Relaxed surfaces of VSeS (R3m)

Miller indices refer to the conventional cell with roughly a = 6.8 Å, c = 17.7 Å. A slab's termination, or an adsorbate's site, needn't be the most stable one. Unless it was free, the lattice is the bulk crystal's, which may come from another functional.

A (01-12) slab (12 S, 12 Se and 12 V atoms, net moment 14.1 μB), relaxed in r2SCAN with the first 12 atoms held:
36
Lattice="6.8409 0 0 0 7.0222 0 0 0 26.9308" pbc="T T F"
Se 0 0.44 12.178
S 3.42 3.901 12.226
S 3.42 0.454 12.31
Se 0 3.914 12.275
V 1.853 2.182 12.39
V 4.988 2.182 12.39
V 3.42 3.703 14.52
V 3.42 0.654 14.636
S 1.681 2.207 14.717
S 5.16 2.207 14.717
Se 1.797 5.711 14.752
Se 5.044 5.711 14.752
Se 3.42 0.251 7.111
Se 3.42 3.924 7.152
S 0 0.084 7.356
S 0 4.08 7.445
V 1.833 5.605 7.785
V 5.008 5.605 7.785
V 0 0.524 9.665
Se 1.808 2.121 9.735
Se 5.033 2.121 9.735
V 0 3.705 9.841
S 1.623 5.649 9.938
S 5.218 5.649 9.938
S 0 0.368 17.091
Se 3.42 3.902 17.143
S 0 4.087 17.093
Se 3.42 0.57 17.229
V 1.796 5.744 17.28
V 5.045 5.744 17.28
V 0 4.246 19.248
V 0 0.19 19.251
S 1.685 5.724 19.686
S 5.156 5.724 19.686
Se 1.182 2.219 20.31
Se 5.659 2.219 20.31

A (01-12) slab (12 S, 12 Se and 12 V atoms, net moment 12.3 μB), relaxed in r2SCAN with the first 12 atoms held:
36
Lattice="6.8409 0 0 0 7.0222 0 0 0 27.1258" pbc="T T F"
V 3.42 3.703 12.178
V 3.42 0.654 12.294
S 1.681 2.207 12.375
S 5.16 2.207 12.375
Se 1.797 5.711 12.411
Se 5.044 5.711 12.411
Se 3.42 4.13 14.735
S 0 0.569 14.783
Se 3.42 0.582 14.832
S 0 4.144 14.867
V 1.568 5.872 14.947
V 5.273 5.872 14.947
S 1.603 5.681 7.383
S 5.238 5.681 7.383
Se 1.555 2.167 7.452
Se 5.286 2.167 7.452
V 0 0.151 7.878
V 0 4.183 7.872
S 3.42 0.423 9.932
S 3.42 3.929 9.879
V 1.928 2.168 10.011
V 4.913 2.168 10.011
Se 0 3.912 10.144
Se 0 0.439 10.158
Se 1.676 2.38 17.023
Se 5.165 2.38 17.023
V 0 0.379 17.154
V 0 4.383 17.185
S 1.737 5.884 17.298
S 5.103 5.884 17.298
V 1.949 2.372 19.3
V 4.892 2.372 19.3
Se 0 0.782 19.723
Se 0 3.96 19.742
S 3.42 0.76 19.819
S 3.42 3.979 19.829

A (11-23) slab (16 S, 16 Se and 16 V atoms, net moment 18 μB), relaxed in r2SCAN with the first 18 atoms held:
48
Lattice="7.0222 0 0 3.3321 11.3705 0 0 0 26.3224" pbc="T T F"
S 5.897 0.295 11.65
Se 4.13 6.045 11.582
Se 2.379 0.384 11.732
Se 7.604 6.003 11.669
V 7.393 1.949 12.221
V 4.345 1.899 12.326
V 5.872 7.625 12.571
Se 2.379 3.314 13.13
S 5.897 3.434 13.148
S 7.592 9.111 13.098
S 4.144 9.075 13.174
V 5.872 10.455 13.922
Se 0.798 0.848 14.529
Se 4.272 0.806 14.616
S 5.897 6.468 14.597
Se 2.379 6.558 14.679
V 7.393 8.123 15.169
V 4.345 8.073 15.273
S 9.202 9.192 6.308
V 9.247 10.166 8.079
Se 0.589 0.271 8.303
S 2.342 5.752 8.436
Se 4.116 0.108 8.466
Se 5.876 5.603 8.569
V 3.932 6.935 9.515
V 7.782 6.924 9.587
V 5.859 1.409 9.724
S 9.374 8.647 9.818
Se 5.871 8.533 9.984
S 4.143 2.869 10.139
S 7.594 2.895 10.1
V 5.862 4.219 10.834
V 2.474 2.361 15.437
S 7.725 3.885 16.044
Se 9.388 9.703 16.025
S 4.186 3.935 16.052
S 5.888 9.603 16.113
V 2.414 5.287 16.858
S 2.458 1.276 17.598
Se 7.55 6.924 17.593
Se 4.207 6.979 17.672
V 9.359 8.319 17.863
V 0.945 2.938 18.004
V 3.948 2.964 18.007
Se 5.957 1.422 18.511
S 2.431 4.315 19.062
Se 5.958 3.588 19.47
S 9.312 9.328 19.617

A (01-15) slab (16 S, 16 Se and 16 V atoms, net moment 20.1 μB), relaxed in r2SCAN with the first 18 atoms held:
48
Lattice="6.8409 0 0 3.4204 11.4545 0 0 0 26.5721" pbc="T T F"
V 5.273 8.373 11.172
V 8.409 8.373 11.172
Se 1.623 4.205 11.814
Se 5.218 4.205 11.814
Se 3.42 9.988 11.808
S 6.841 9.998 11.759
V 6.841 6.032 12.549
Se 6.841 1.782 13.239
S 5.102 7.401 13.286
S 8.58 7.401 13.286
S 3.42 1.739 13.364
V 6.841 8.837 13.748
V 1.853 3.266 14.175
V 4.988 3.266 14.175
S 3.42 4.891 14.762
Se 6.841 4.881 14.811
Se 5.218 10.553 14.817
Se 8.464 10.553 14.817
S 3.421 7.082 6.757
Se 3.416 2.596 7.132
S 6.838 0.637 7.274
V 1.45 2.026 8.296
V 5.382 2.024 8.295
V 3.42 8.101 8.502
S 6.836 3.704 8.725
Se 5.224 9.501 8.764
Se 8.455 9.499 8.763
V 3.418 11.172 9.561
S 1.768 1.106 10.284
S 5.064 1.102 10.282
S 6.841 6.843 10.341
Se 3.42 6.727 10.351
V 6.833 2.536 10.846
V 3.369 0.933 15.602
S 5.207 2.182 16.243
S 1.764 2.406 16.415
Se 6.732 7.94 16.441
S 3.365 8.128 16.366
V 3.605 3.732 16.695
V 8.591 9.692 16.936
V 4.885 9.829 17.08
V 4.753 7.037 17.79
S 10.092 11.023 17.994
Se 6.813 11.107 17.96
Se 5.769 4.783 18.053
Se 2.661 5.644 18.227
Se 3.885 3.86 19.229
S 4.985 8.456 19.28
